Relaxed surfaces of Fe2P (P-62m)

Miller indices refer to the conventional cell with roughly a = 5.8 Å, c = 3.5 Å. A slab's termination, or an adsorbate's site, needn't be the most stable one. Unless it was free, the lattice is the bulk crystal's, which may come from another functional.

A (11-21) slab (30 Fe and 15 P atoms, net moment 58.9 μB), relaxed in r2SCAN with the first 15 atoms held:
45
Lattice="6.7102 0 0 -0.7675 6.6662 0 0 0 24.0555" pbc="T T F"
Fe 3.617 0.949 10.184
Fe 0.529 3.702 10.184
P 5.943 1.648 10.375
P 0.958 6.092 10.375
Fe 2.809 3.151 11.508
P 4.313 4.838 11.477
Fe 1.124 1.261 11.86
Fe 5.302 0.355 12.012
Fe -0.253 5.308 12.012
Fe 5.342 2.884 12.387
Fe 2.254 5.637 12.387
P 3.45 1.361 12.579
P 0.958 3.583 12.579
P 0.095 0.107 13.68
Fe 4.534 5.086 13.712
P 1.17 1.312 6.824
Fe 5.662 6.351 7.2
Fe 3.218 1.708 7.706
Fe 1.329 3.393 7.706
Fe 3.777 4.237 7.658
P 6.058 4.281 7.843
P 3.56 6.508 7.843
Fe 5.73 1.935 7.949
Fe 1.267 5.914 7.949
Fe 1.074 1.204 9.228
P 2.582 2.897 9.406
Fe 5.323 5.971 9.577
Fe 4.764 3.393 9.73
Fe 2.826 5.121 9.73
Fe 2.77 3.108 14.11
Fe 2.225 0.629 14.379
Fe 0.37 2.282 14.379
Fe 4.749 0.929 14.545
Fe 0.38 4.824 14.545
P 5.085 3.276 14.72
P 2.673 5.427 14.72
Fe 0.142 0.159 16.043
Fe 3.7 2.275 16.291
Fe 1.837 3.936 16.291
Fe 4.318 4.844 16.316
P 1.555 1.744 16.47
Fe 6.186 2.786 16.644
Fe 2.06 6.464 16.644
P 4.962 0.588 17.047
P 0.016 4.997 17.047

A (20-21) slab (36 Fe and 18 P atoms, net moment 73.8 μB), relaxed in r2SCAN with the first 20 atoms held:
54
Lattice="5.7837 0 0 2.8919 8.4493 0 0 0 25.5839" pbc="T T F"
Fe 6.978 8.076 10.446
Fe 7.271 5.48 11.104
P 5.784 0.76 11.776
Fe 1.194 2.884 11.761
Fe 2.148 0.534 12.084
Fe 5.04 4.717 12.141
Fe 3.395 6.85 12.112
P 5.784 6.85 12.112
P 2.892 4.49 12.448
Fe 4.086 2.367 12.463
Fe 7.271 8.22 13.121
P 5.784 3.5 13.793
Fe 6.978 5.624 13.778
Fe 0.503 1.141 14.129
P 2.892 1.141 14.129
Fe 2.148 3.274 14.101
Fe 5.04 7.457 14.158
Fe 4.086 5.107 14.48
P 2.892 7.23 14.465
Fe 4.379 2.511 15.138
Fe 1.459 0.406 7.213
P 5.562 1.783 7.524
P 2.837 3.994 7.558
Fe 3.915 6.103 7.85
Fe 5.016 3.888 8.137
P 5.842 7.468 8.1
Fe 8.016 8.052 8.183
Fe 3.411 1.43 8.281
Fe 7.023 5.473 8.462
Fe 1.43 2.747 8.825
Fe 1.263 0.152 9.67
P 2.849 6.542 9.831
Fe 5.112 1.926 10
Fe 3.346 4.094 9.99
Fe 5.07 6.195 9.968
P 5.874 4.064 10.171
P 2.878 1.766 10.465
P 5.754 6.205 15.779
Fe 6.846 8.393 15.923
P 2.983 3.936 16.056
Fe 6.302 3.873 16.219
Fe 2.175 6.089 16.209
Fe 2.178 1.768 16.261
P 5.728 1.483 16.454
Fe 4.166 7.84 16.698
Fe 4.369 5.212 17.273
Fe 4.075 2.53 17.785
Fe 5.055 0.029 18.054
Fe 2.142 4.273 18.123
Fe 6.331 6.505 18.067
P 2.841 0.483 18.218
Fe 1.057 2.021 18.374
P 2.944 6.441 18.438
P 5.735 4.072 18.627

A (21-31) slab (42 Fe and 21 P atoms, net moment 87.1 μB), relaxed in r2SCAN with the first 22 atoms held:
63
Lattice="6.7102 0 0 0.9575 8.879 0 0 0 25.4679" pbc="T T F"
P 3.45 2.959 10.678
Fe 0.514 0.184 10.804
Fe 4.534 6.849 10.851
Fe 3.021 0.596 11.085
Fe 2.85 5.105 11.661
Fe 7.067 6.808 11.769
P 2.683 7.533 11.781
Fe 7.027 4.265 12.033
P 6.805 2.017 12.056
P 5.175 5.38 12.332
Fe 5.302 0.391 12.505
Fe 2.239 2.605 12.458
Fe 4.746 3.017 12.74
Fe 4.575 7.527 13.315
Fe 1.124 0.35 13.423
P 3.45 1.075 13.435
P 1.82 4.438 13.711
Fe 2.042 6.687 13.687
P 6.9 7.802 13.986
Fe 3.964 5.027 14.113
Fe 0.317 2.813 14.159
Fe 6.471 5.438 14.394
P 2.814 3.75 6.739
Fe 2.694 5.953 7.141
P 0.886 7.225 7.283
Fe 1.364 2.268 7.543
Fe 4.842 4.451 7.594
Fe 0.685 4.66 7.865
P 5.981 2.627 8.166
Fe 6.182 0.295 8.433
Fe 3.668 2.141 8.474
P 4.33 6.337 8.634
Fe 4.737 8.593 8.845
P 1.742 0.57 8.918
Fe 2.833 4.48 9.101
Fe 6.439 6.624 9.067
Fe 2.247 7.145 9.287
Fe 1.063 2.694 9.944
Fe 5.317 4.345 9.994
P 0.938 5.143 10.174
Fe 5.297 1.772 10.294
P 6.126 8.368 10.51
Fe 5.313 1.026 15.079
Fe 2.848 2.822 15.132
P 5.151 3.482 15.079
P 3.575 6.852 15.282
Fe 2.912 0.262 15.422
P 0.961 1.327 15.588
Fe 1.97 5.157 15.84
Fe 5.699 7.444 15.852
Fe 1.543 7.851 16.08
Fe 6.977 3.35 16.673
Fe 4.38 5.029 16.738
P 6.624 5.62 16.931
Fe 4.372 2.452 16.978
Fe 6.305 0.852 17.416
P 4.133 0.3 17.453
Fe 3.688 7.449 17.508
Fe 2.003 1.265 17.581
P 2.511 3.632 17.642
Fe 1.929 5.901 18.085
Fe 6.429 7.48 18.123
P 1.846 8.198 18.624

A (10-10) slab (18 Fe and 9 P atoms, net moment 34.4 μB), relaxed in r2SCAN:
27
Lattice="3.4023 0 0 0 5.7837 0 0 0 28.2952" pbc="T T F"
P 0 0.044 7.228
Fe 1.701 1.629 7.276
Fe 0 3.538 7.697
Fe 1.701 5.297 9.021
Fe 0 1.415 9.131
P 1.701 2.93 9.232
Fe 0 3.659 10.413
P 0 0.003 10.804
Fe 1.701 1.694 11.216
Fe 1.701 4.599 12.087
P 0 2.902 12.472
Fe 0 0.748 12.863
P 1.701 0.009 14.148
Fe 1.701 2.399 14.148
Fe 0 4.3 14.148
Fe 0 0.748 15.433
P 0 2.902 15.823
Fe 1.701 4.599 16.209
Fe 1.701 1.694 17.079
P 0 0.003 17.491
Fe 0 3.659 17.882
P 1.701 2.93 19.063
Fe 0 1.415 19.165
Fe 1.701 5.297 19.274
Fe 0 3.538 20.598
Fe 1.701 1.629 21.019
P 0 0.044 21.067
